Relaxed surfaces of CaO (Pm-3m)

Miller indices refer to the conventional cell with roughly a = 2.9 Å. A slab's termination, or an adsorbate's site, needn't be the most stable one. Unless it was free, the lattice is the bulk crystal's, which may come from another functional.

A (310) slab (30 Ca and 30 O atoms), relaxed in r2SCAN with the first 24 atoms held:
60
Lattice="5.8058 0 0 0 9.1798 0 0 0 28.7897" pbc="T T F"
O 1.451 0 12.1
O 4.354 0 12.1
Ca 0 4.59 12.1
Ca 2.903 4.59 12.1
Ca 0 1.836 13.018
Ca 2.903 1.836 13.018
O 1.451 6.426 13.018
O 4.354 6.426 13.018
O 1.451 3.672 13.936
O 4.354 3.672 13.936
Ca 0 8.262 13.936
Ca 2.903 8.262 13.936
O 1.451 0.918 14.854
O 4.354 0.918 14.854
Ca 0 5.508 14.854
Ca 2.903 5.508 14.854
Ca 0 2.754 15.772
Ca 2.903 2.754 15.772
O 1.451 7.344 15.772
O 4.354 7.344 15.772
Ca 0 0 16.69
Ca 2.903 0 16.69
O 1.451 4.59 16.69
O 4.354 4.59 16.69
Ca 5.607 3.005 7.383
O 1.455 7.625 7.467
Ca 5.542 8.947 7.612
O 1.483 4.33 7.699
Ca 2.901 5.964 8.114
O 4.124 1.418 8.217
O 1.042 1.355 8.474
O 4.396 4.44 8.45
Ca 0.198 5.906 8.563
Ca 2.631 9.09 8.641
Ca 2.656 3.039 9.191
O 4.463 7.632 9.266
Ca 5.493 1.637 10.24
O 1.666 6.179 10.225
O 1.302 2.983 11.24
O 4.215 3.043 11.299
Ca 0.125 7.614 11.251
Ca 3.041 7.558 11.311
O 1.312 1.547 17.491
O 4.205 1.607 17.55
Ca 0.138 6.212 17.479
Ca 3.028 6.156 17.539
Ca 2.59 2.953 18.55
O 4.569 7.591 18.565
O 1.56 6.137 19.523
Ca 5.559 1.551 19.599
Ca 5.534 4.68 20.149
Ca 3.1 7.864 20.227
O 1.493 0.15 20.34
O 3.945 3.235 20.316
O 1.222 3.172 20.573
Ca 5.804 7.806 20.676
O 4.386 0.26 21.091
Ca 2.639 4.823 21.178
O 4.357 6.144 21.323
Ca 2.704 1.585 21.407

A (310) slab (15 Ca and 15 O atoms), relaxed in r2SCAN with the first 10 atoms held:
30
Lattice="2.9029 0 0 0 9.1798 0 0 0 27.8717" pbc="T T F"
O 1.451 0 12.1
Ca 0 4.59 12.1
Ca 0 1.836 13.018
O 1.451 6.426 13.018
O 1.451 3.672 13.936
Ca 0 8.262 13.936
O 1.451 0.918 14.854
Ca 0 5.508 14.854
Ca 0 2.754 15.772
O 1.451 7.344 15.772
Ca 0 2.89 7.249
O 1.451 4.345 7.515
Ca 0 8.836 7.519
O 1.451 7.455 8.067
O 1.451 1.325 8.253
Ca 0 5.742 8.617
Ca 0 1.517 10.218
O 1.451 5.8 10.452
O 1.451 2.757 11.299
Ca 0 7.335 11.315
Ca 0 0.008 16.557
O 1.451 4.587 16.573
O 1.451 1.544 17.419
Ca 0 5.827 17.654
Ca 0 1.602 19.255
O 1.451 6.019 19.619
O 1.451 9.068 19.805
O 1.451 2.998 20.357
Ca 0 7.688 20.353
Ca 0 4.454 20.623

A (221) slab (30 Ca and 30 O atoms), relaxed in r2SCAN with the first 26 atoms held:
60
Lattice="6.4911 0 0 -2.5964 7.7893 0 0 0 29.5346" pbc="T T F"
O -0.649 1.947 11.864
O -1.947 5.842 11.864
Ca 1.298 0.433 12.348
Ca 0 4.327 12.348
O 1.947 2.813 12.832
O 0.649 6.707 12.832
Ca 3.895 1.298 13.316
Ca 2.596 5.193 13.316
O 4.544 3.678 13.8
O 3.246 7.573 13.8
Ca 0 2.164 14.283
Ca -1.298 6.058 14.283
O 1.947 0.649 14.767
O 0.649 4.544 14.767
Ca 2.596 3.029 15.251
Ca 1.298 6.924 15.251
O 4.544 1.515 15.735
O 3.246 5.409 15.735
Ca 0 0 16.219
Ca -1.298 3.895 16.219
O 0.649 2.38 16.703
O -0.649 6.275 16.703
Ca 2.596 0.865 17.186
Ca 1.298 4.76 17.186
O 3.246 3.246 17.67
O 1.947 7.14 17.67
O 1.608 5.328 6.788
Ca 2.691 7.148 6.908
O 3.872 1.648 7.103
Ca -0.331 4.617 7.314
O -1.612 6.476 7.334
Ca 2.799 3.705 7.591
Ca 2.038 0.622 7.766
O 0.81 2.56 8.119
Ca 5.18 1.857 8.814
O 2.698 7.493 9.097
O 4.521 3.988 9.175
Ca -2.04 6.323 9.627
O 2.111 0.453 10.122
Ca 1.096 2.515 10.365
Ca 1.325 6.852 10.668
O 1.687 4.638 10.76
Ca 3.798 3.749 11.306
Ca 3.991 5.339 18.229
O -0.389 4.45 18.775
Ca -0.027 2.236 18.867
Ca 0.202 6.573 19.17
O 1.784 0.846 19.412
Ca 3.338 2.765 19.908
O 5.091 1.595 20.437
O 3.268 5.1 20.36
Ca 2.609 7.231 20.72
O 0.489 6.527 21.416
Ca 1.856 0.676 21.768
Ca -1.501 5.382 21.943
O 2.911 2.611 22.201
Ca 1.629 4.47 22.22
O 3.917 7.44 22.432
Ca 5.098 1.94 22.627
O -0.31 3.759 22.746

A (210) slab (24 Ca and 24 O atoms), relaxed in r2SCAN with the first 22 atoms held:
48
Lattice="5.8058 0 0 2.9029 6.4911 0 0 0 30.5987" pbc="T T F"
O 4.354 5.842 12.054
O 7.257 5.842 12.054
Ca 2.903 3.895 12.703
Ca 5.806 3.895 12.703
O 1.451 1.947 13.352
O 4.354 1.947 13.352
Ca 0 0 14.001
Ca 2.903 0 14.001
O 4.354 4.544 14.65
O 7.257 4.544 14.65
Ca 2.903 2.596 15.299
Ca 5.806 2.596 15.299
O 1.451 0.649 15.948
O 4.354 0.649 15.948
Ca 2.903 5.193 16.598
Ca 5.806 5.193 16.598
O 1.451 3.246 17.247
O 4.354 3.246 17.247
Ca 2.903 1.298 17.896
Ca 5.806 1.298 17.896
O 4.354 5.842 18.545
O 7.257 5.842 18.545
Ca 2.903 6.18 7.241
Ca 2.903 2.716 7.421
O 1.442 1.164 7.917
O 4.364 1.164 7.917
O 4.271 4.49 8.083
O 7.341 4.49 8.083
Ca 5.806 6.06 8.516
Ca 5.806 2.827 8.853
Ca 2.903 4.426 9.981
O 1.459 2.87 10.776
O 4.347 2.87 10.776
Ca 2.903 1.249 11.475
Ca 5.806 1.234 11.564
Ca 2.903 3.959 19.035
Ca 5.806 3.944 19.123
O 1.444 2.322 19.823
O 4.362 2.322 19.823
Ca 5.806 0.766 20.618
Ca 2.903 2.366 21.745
Ca 5.806 5.624 22.083
O 1.368 0.702 22.516
O 4.438 0.702 22.516
O 4.345 4.029 22.682
O 7.267 4.029 22.682
Ca 5.806 2.477 23.178
Ca 2.903 5.504 23.358

A (211) slab (13 Ca and 13 O atoms), relaxed in r2SCAN with the first 10 atoms held:
26
Lattice="4.1053 0 0 0 5.028 0 0 0 29.2413" pbc="T T F"
O 0 0.838 12.25
Ca 0 3.352 12.25
Ca 2.053 1.676 13.436
O 2.053 4.19 13.436
Ca 0 0 14.621
O 0 2.514 14.621
O 2.053 0.838 15.806
Ca 2.053 3.352 15.806
Ca 0 1.676 16.991
O 0 4.19 16.991
O 0 2.583 7.426
Ca 0 4.98 7.667
Ca 2.053 2.694 8.169
O 2.053 0.45 8.401
O 0 4.173 9.931
Ca 0 1.73 10.089
Ca 2.053 4.768 10.714
O 2.053 2.381 10.866
O 2.053 2.647 18.375
Ca 2.053 0.26 18.527
Ca 0 3.298 19.152
O 0 0.855 19.31
O 2.053 4.578 20.84
Ca 2.053 2.334 21.073
Ca 0 0.048 21.575
O 0 2.445 21.815
